Relaxed structures from a DFT study of La on Hf's site in a stack of amorphous HfO2 and amorphous SiO2 between TiN(001) electrodes with 1.7 more O per nm²

They can include metastable forms and reference structures, such as a clean host or a free molecule. Learned potentials proposed many of the starting structures, and made any amorphous part.

A periodic cell (Hf35N65O122Si24Ti65), relaxed in HSE06:
311
Lattice="10.79 0 0 0 10.79 0 -0.2897 2.055 31.5144" pbc="T T T"
N 10.586 1.165 0.036
N 1.44 3.592 0.035
N 6.393 0.3 0.069
N 3.931 1.965 0.074
N 8.058 2.765 0.144
N 5.547 4.442 0.056
N 9.71 5.304 0.122
N 7.204 6.878 0.136
N 0.574 7.743 0.056
N 4.684 8.56 0.103
N 8.865 9.424 0.071
N 2.259 10.253 0.079
Ti 4.322 10.637 0.143
Ti 5.971 2.323 0.21
Ti 3.487 4.042 0.189
Ti 1.043 5.734 0.19
Ti 5.076 6.521 0.194
Ti 2.65 8.141 0.185
N 8.481 0.711 2.121
Ti 10.572 1.11 2.113
N 1.823 1.537 2.099
Ti 3.847 1.933 2.144
Ti 8.147 2.765 2.134
N 10.137 3.199 2.094
N 3.487 4.02 2.145
N 7.643 4.833 2.121
N 0.983 5.684 2.135
Ti 3.071 6.087 2.121
N 5.153 6.515 2.147
Ti 7.252 6.935 2.13
N 9.299 7.356 2.113
N 2.636 8.184 2.131
N 6.817 9.011 2.1
N 0.153 9.844 2.074
N 4.332 10.665 2.136
Ti 6.413 0.303 2.172
N 5.987 2.361 2.151
Ti 1.372 3.53 2.175
Ti 5.636 4.449 2.202
Ti 9.643 5.276 2.158
Ti 0.516 7.805 2.185
Ti 4.785 8.6 2.194
Ti 8.858 9.416 2.157
Ti 2.225 10.321 2.151
N 6.406 0.277 4.247
N 10.55 1.131 4.237
Ti 5.985 2.329 4.216
N 8.062 2.787 4.245
N 1.41 3.611 4.232
Ti 3.475 4.045 4.217
N 9.711 5.271 4.229
Ti 1.038 5.732 4.206
Ti 5.095 6.531 4.199
N 7.227 6.927 4.246
N 0.572 7.775 4.224
N 4.734 8.595 4.248
Ti 6.841 9.033 4.245
N 8.897 9.426 4.231
Ti 0.144 9.819 4.205
N 2.236 10.262 4.239
Ti 4.352 10.687 4.204
Ti 8.438 0.74 4.335
Ti 1.848 1.536 4.316
N 3.89 1.958 4.253
Ti 10.125 3.222 4.293
N 5.555 4.447 4.251
Ti 7.622 4.825 4.297
N 3.078 6.11 4.274
Ti 9.331 7.312 4.316
Ti 2.626 8.157 4.264
N 5.981 2.366 6.327
Ti 1.368 3.593 6.307
N 3.478 4.043 6.311
Ti 5.583 4.488 6.289
Ti 9.685 5.284 6.291
N 5.149 6.528 6.316
Ti 0.601 7.808 6.282
N 2.673 8.194 6.346
Ti 4.767 8.572 6.292
Ti 8.888 9.404 6.312
Ti 2.224 10.31 6.309
N 4.33 10.676 6.348
Ti 6.434 11.055 6.319
N 8.477 0.704 6.361
Ti 10.557 1.098 6.355
N 1.82 1.56 6.357
Ti 3.885 2.007 6.406
Ti 8.05 2.796 6.399
N 10.111 3.2 6.398
N 7.639 4.855 6.37
N 0.995 5.708 6.356
Ti 3.138 6.085 6.441
Ti 7.173 6.922 6.407
N 9.3 7.344 6.387
N 6.829 9.012 6.396
N 0.172 9.839 6.387
N 5.533 4.465 8.345
Ti 4.403 10.618 8.323
Ti 8.42 0.682 8.387
Ti 1.803 1.533 8.367
Ti 5.956 2.328 8.389
Ti 10.151 3.31 8.409
N 1.374 3.664 8.428
Ti 3.458 4.077 8.36
Ti 7.6 4.789 8.417
N 9.717 5.262 8.4
Ti 0.958 5.75 8.41
Ti 5.134 6.552 8.401
Ti 9.398 7.322 8.42
N 0.6 7.791 8.422
Ti 2.637 8.259 8.399
N 4.771 8.623 8.379
N 8.937 9.414 8.396
N 2.287 10.285 8.408
N 6.383 11.072 8.446
N 10.569 1.106 8.547
N 3.874 1.951 8.473
N 7.238 6.926 8.525
Ti 6.841 9.088 8.503
Ti 0.151 9.757 8.479
N 8.053 2.776 8.593
N 3.069 6.147 8.55
O 8.516 0.68 10.432
O 5.879 2.478 10.393
O 7.58 4.794 10.473
O 5.179 6.525 10.526
O 9.25 7.119 10.526
O 2.808 8.182 10.464
O 0.492 9.922 10.456
O 1.7 1.944 10.564
Hf 3.872 2.116 10.586
O 10.123 3.068 10.647
O 3.149 4.08 10.554
O 1.015 5.84 10.594
O 7.133 8.934 10.562
Hf 3.241 6.206 10.68
Hf 7.173 6.818 10.67
Hf 7.793 2.8 10.867
Hf 10.593 1.004 10.952
O 3.94 10.894 11.164
Hf 1.091 3.915 11.366
Hf 2.238 9.779 11.579
Hf 10.485 7.002 12.004
Hf 7.867 10.178 11.981
O 6.795 1.149 12.467
O 1.065 11.221 12.511
O 9.363 1.107 12.635
O 4.162 2.29 12.58
O 10.539 5.014 12.644
O 1.364 8.11 12.597
O 2.617 5.47 12.682
O 9.384 8.861 12.657
O 7.972 3.505 12.822
O 7.174 6.708 12.848
O 6.086 9.554 12.953
O 5.136 4.615 13.076
Hf 4.878 11.273 13.216
O 1.559 3.029 13.336
O 4.216 7.607 13.623
O 3.097 10.33 13.658
Hf 3.499 3.804 13.788
Hf 6.862 4.876 13.786
Hf 8.066 1.766 14.023
Hf 2.41 7.103 13.959
Hf 6.072 7.927 14.13
O 10.241 6.965 14.189
Hf 1.75 1.036 14.278
O 8.208 10.39 14.407
Hf 10.489 4.88 14.636
Hf 9.719 8.981 14.644
O 3.618 1.871 14.834
O 9.664 3.01 15.04
O 0.118 10.677 15.044
O 5.953 11.56 14.965
O 6.731 3.217 15.131
O 1.599 5.565 15.126
O 6.009 6.167 15.228
O 8.473 5.221 15.498
O 1.857 8.391 15.49
O 7.95 8.187 15.551
O 4.162 4.109 15.741
O 5.383 9.068 15.779
O 8.199 1.456 16.157
O 1.285 1.952 16.222
Hf 5.076 2.188 16.234
Hf 7.099 10.286 16.246
O 3.457 6.877 16.497
Hf 3.537 9.082 16.525
Hf 10.22 1.095 16.584
Hf 8.19 3.489 16.703
O 10.297 8.01 16.719
O 10.575 5.443 16.829
Hf 4.998 5.588 16.824
Hf 1.332 6.823 16.848
O 3.22 10.954 16.819
Hf 8.622 6.74 16.946
O 9.032 10.233 17.224
O 6.208 3.807 17.497
O 6.117 11.579 17.544
O 9.857 2.777 17.7
O 6.698 6.679 17.73
Hf 2.228 1.537 17.996
O 4.088 2.484 18.098
O 0.52 11.032 18.132
O 1.532 8.487 18.227
O 6.85 9.254 18.152
O 8.616 4.915 18.284
Hf 10.294 9.233 18.447
Hf 0.012 4.289 18.595
O 1.558 5.763 18.626
O 4.075 8.924 18.563
O 4.436 6.144 18.73
O 1.49 3.112 19.011
O 9.123 7.409 18.991
Hf 5.708 7.818 19.081
O 7.553 2.011 19.253
Hf 5.845 2.954 19.297
Hf 7.058 10.881 19.335
Hf 2.48 9.089 19.877
O 2.731 11.239 19.872
O 9.004 10.223 20.009
Hf 2.927 5.606 20.08
Hf 8.376 5.862 20.128
O 5.329 11.9 20.144
O 10.125 4.717 20.549
O 0.45 9.218 20.451
O 7.023 4.229 20.559
O 4.569 4.382 20.595
O 6.285 6.572 20.629
O 6.29 9.292 20.637
O 3.082 7.45 20.718
Si 3.927 11.616 20.901
Si 5.858 5.124 21.276
Si 10.009 9.944 21.27
O 1.699 5.009 21.541
O 4.11 10.149 21.622
O 3.738 2.04 21.941
Si 0.262 4.46 21.955
O 8.395 6.176 22.048
O -0.203 11.243 21.984
Si 5.667 9.729 22.06
O 0.299 2.895 22.321
O 9.307 8.992 22.363
O 6.486 11.041 22.556
O 5.723 5.095 22.863
Si 0.415 12.273 23.057
O 10.361 5.143 23.245
O 5.609 8.655 23.244
O 1.955 11.875 23.377
Si 3.361 1.841 23.539
O 6.539 2.713 23.512
Si 8.911 5.822 23.523
O 0.645 8.375 23.696
Si 9.822 8.564 23.855
Si 6.206 11.967 23.885
Si 6.395 4.232 24.08
O 3.175 9.127 24.059
O 4.601 11.79 24.158
O 7.863 4.867 24.318
O 9.108 7.207 24.326
O 3.208 3.157 24.453
Si 4.605 8.502 24.505
O 10.467 12.121 24.477
O 4.335 6.947 24.833
Si 1.763 8.822 24.785
O 9.554 9.724 24.931
O 7.086 11.453 25.092
O 5.411 4.209 25.364
O 1.25 10.162 25.499
Si -0.218 10.854 25.513
Si 3.863 3.87 25.779
O 1.987 7.619 25.842
O 5.129 9.146 25.888
O 2.987 5.187 26.099
Si 3.319 6.738 26.104
Si 7.17 11.564 26.722
O 7.864 2.198 27.015
O 10.275 11.312 26.992
O 3.767 3.068 27.157
O 7.893 10.199 27.197
O 5.636 11.684 27.228
O 4.049 7.32 27.431
Si 4.943 8.688 27.464
O 8.242 4.808 27.645
O 8.712 7.493 27.667
O 1.699 12.426 27.669
O 10.181 2.982 27.843
Si 8.589 3.258 28.024
Si 0.125 12.347 28.078
O 6.352 8.449 28.16
Si 7.936 8.871 28.158
O 4.186 9.849 28.319
Si 2.841 2.518 28.39
Si 8.566 6.12 28.587
Si 5.006 11.24 28.653
O 3.929 12.358 29.219
O 2.124 3.507 29.419
O 8.108 2.922 29.519
O 9.821 5.65 29.508
O 8.678 9.287 29.522
O 7.362 6.511 29.602
O 6.233 11.04 29.632
O -0.072 11.813 29.557
Ti 8.149 2.789 31.335
Ti 1.648 3.59 31.273
Ti 9.923 5.286 31.331
Ti 8.987 9.352 31.32
Ti 7.276 6.846 31.399
Ti -0.138 11.859 31.41
N 2.781 8.157 31.479
Ti 6.536 11.13 31.48
